Relaxed structures: Ti2V3Fe

The amount of Nb in Ti2V3Fe was varied, by putting it in place of one Ti atom in cells of 24 and 12 atoms. In each cell the atoms and the lattice relaxed.

Ti2V3Fe (R-3m), relaxed in HSE12:
{"group": "R-3m", "cell": {"a": 5.07, "c": 11.118}, "sites": [["Fe", "3a", 0, 0, 0], ["Ti", "6c", 0, 0, 0.3749], ["V", "9d", 0, 0.5, 0.5]]}

Nb substituting for Ti in Ti2V3Fe (R-3m), 12.5% Nb, relaxed in r2SCAN:
{"group": "R3m", "cell": {"a": 10.039, "c": 11.601}, "sites": [["Fe", "3a", 0, 0, 0.001], ["Fe", "9b", 0.0001, 0.5001, 0.9997], ["Nb", "3a", 0, 0, 0.6258], ["Ti", "3a", 0, 0, 0.3743], ["Ti", "9b", 0.1669, 0.3338, 0.9584], ["Ti", "9b", 0.167, 0.334, 0.7085], ["V", "9b", 0.0835, 0.167, 0.1666], ["V", "9b", 0.1662, 0.0831, 0.8347], ["V", "18c", 0.0005, 0.251, 0.4992]]}

Nb substituting for Ti in Ti2V3Fe (R-3m), 12.5% Nb, relaxed in PBEsol:
{"group": "R3m", "cell": {"a": 9.927, "c": 11.606}, "sites": [["Fe", "3a", 0, 0, 0.0008], ["Fe", "9b", 0.0002, 0.5001, 0.9997], ["Nb", "3a", 0, 0, 0.626], ["Ti", "3a", 0, 0, 0.3742], ["Ti", "9b", 0.1669, 0.3337, 0.9587], ["Ti", "9b", 0.167, 0.3339, 0.7082], ["V", "9b", 0.0834, 0.1669, 0.1667], ["V", "9b", 0.1663, 0.0832, 0.8346], ["V", "18c", 0.0004, 0.2509, 0.4992]]}

Nb substituting for Ti in Ti2V3Fe (R-3m), 12.5% Nb, relaxed in r2SCAN+rVV10:
{"group": "R3m", "cell": {"a": 10.014, "c": 11.576}, "sites": [["Fe", "3a", 0, 0, 0.001], ["Fe", "9b", 0.0001, 0.5001, 0.9997], ["Nb", "3a", 0, 0, 0.6258], ["Ti", "3a", 0, 0, 0.3743], ["Ti", "9b", 0.1669, 0.3338, 0.9584], ["Ti", "9b", 0.167, 0.334, 0.7085], ["V", "9b", 0.0835, 0.167, 0.1666], ["V", "9b", 0.1663, 0.0831, 0.8347], ["V", "18c", 0.0005, 0.251, 0.4992]]}

Nb substituting for Ti in Ti2V3Fe (R-3m), 12.5% Nb, relaxed in HSE06:
{"group": "R3m", "cell": {"a": 10.125, "c": 11.247}, "sites": [["Fe", "3a", 0, 0, 0.0013], ["Fe", "9b", 0.1669, 0.3338, 0.3331], ["Nb", "3a", 0, 0, 0.6257], ["Ti", "3a", 0, 0, 0.3739], ["Ti", "9b", 0.1669, 0.3339, 0.7089], ["Ti", "9b", 0.167, 0.334, 0.9583], ["V", "9b", 0.0837, 0.1675, 0.1662], ["V", "9b", 0.1664, 0.0832, 0.8353], ["V", "18c", 0.0007, 0.2509, 0.4989]]}

Nb substituting for Ti in Ti2V3Fe (R-3m), 12.5% Nb, relaxed in HSE12:
{"group": "R3m", "cell": {"a": 10.132, "c": 11.18}, "sites": [["Fe", "3a", 0, 0, 0.0013], ["Fe", "9b", 0.167, 0.3339, 0.3332], ["Nb", "3a", 0, 0, 0.6258], ["Ti", "3a", 0, 0, 0.3738], ["Ti", "9b", 0.167, 0.334, 0.9584], ["Ti", "9b", 0.167, 0.334, 0.7089], ["V", "9b", 0.0838, 0.1675, 0.1663], ["V", "9b", 0.1665, 0.0832, 0.8351], ["V", "18c", 0.0007, 0.251, 0.4989]]}

Nb substituting for Ti in Ti2V3Fe (R-3m), 25% Nb, relaxed in r2SCAN:
12
Lattice="-5.019 0 0 2.5095 -4.3466 0 2.5095 -1.4489 7.7672" pbc="T T T"
Ti -2.509 -1.449 0.481
V -1.253 -3.621 1.927
V 1.253 -3.621 1.927
V 0 -1.451 1.927
Ti -2.509 -1.449 3.389
Fe 0 -2.898 3.887
Nb 2.509 -4.347 4.364
V 0 -4.346 5.843
V -1.254 -2.174 5.843
V 1.254 -2.174 5.843
Ti 2.509 -4.347 7.294
Fe -2.509 -1.449 7.762

Nb substituting for Ti in Ti2V3Fe (R-3m), 25% Nb, relaxed in PBEsol:
12
Lattice="-4.9637 0 0 2.4819 -4.2987 0 2.4819 -1.4329 7.7647" pbc="T T T"
Ti -2.482 -1.433 0.477
V -1.239 -3.581 1.927
V 1.239 -3.581 1.927
V 0 -1.435 1.927
Ti -2.482 -1.433 3.393
Fe 0 -2.866 3.887
Nb 2.482 -4.299 4.357
V 0 -4.297 5.84
V -1.24 -2.15 5.84
V 1.24 -2.15 5.84
Ti 2.482 -4.299 7.297
Fe -2.482 -1.433 7.76

Nb substituting for Ti in Ti2V3Fe (R-3m), 25% Nb, relaxed in r2SCAN+rVV10:
12
Lattice="-5.0054 0 0 2.5027 -4.3348 0 2.5027 -1.4449 7.7521" pbc="T T T"
Ti -2.503 -1.445 0.48
V -1.25 -3.611 1.923
V 1.25 -3.611 1.923
V 0 -1.447 1.923
Ti -2.503 -1.445 3.383
Fe 0 -2.89 3.88
Nb 2.503 -4.335 4.355
V 0 -4.334 5.832
V -1.25 -2.168 5.832
V 1.25 -2.168 5.832
Ti 2.503 -4.335 7.281
Fe -2.503 -1.445 7.747

Nb substituting for Ti in Ti2V3Fe (R-3m), 25% Nb, relaxed in HSE06:
12
Lattice="-5.0361 0 0 2.5181 -4.3614 0 2.5181 -1.4538 7.6018" pbc="T T T"
Ti -2.518 -1.454 0.474
V -1.256 -3.633 1.881
V 1.256 -3.633 1.881
V 0 -1.457 1.881
Ti -2.518 -1.454 3.304
Fe 0 -2.908 3.804
Nb 2.518 -4.361 4.284
V 0 -4.36 5.724
V -1.258 -2.181 5.724
V 1.258 -2.181 5.724
Ti 2.518 -4.361 7.136
Fe -2.518 -1.454 7.596

Nb substituting for Ti in Ti2V3Fe (R-3m), 25% Nb, relaxed in HSE12:
12
Lattice="-5.0434 0 0 2.5217 -4.3677 0 2.5217 -1.4559 7.5477" pbc="T T T"
Ti -2.522 -1.456 0.471
V -1.257 -3.638 1.865
V 1.257 -3.638 1.865
V 0 -1.46 1.865
Ti -2.522 -1.456 3.276
Fe 0 -2.912 3.776
Nb 2.522 -4.368 4.257
V 0 -4.366 5.686
V -1.26 -2.185 5.686
V 1.26 -2.185 5.686
Ti 2.522 -4.368 7.085
Fe -2.522 -1.456 7.541
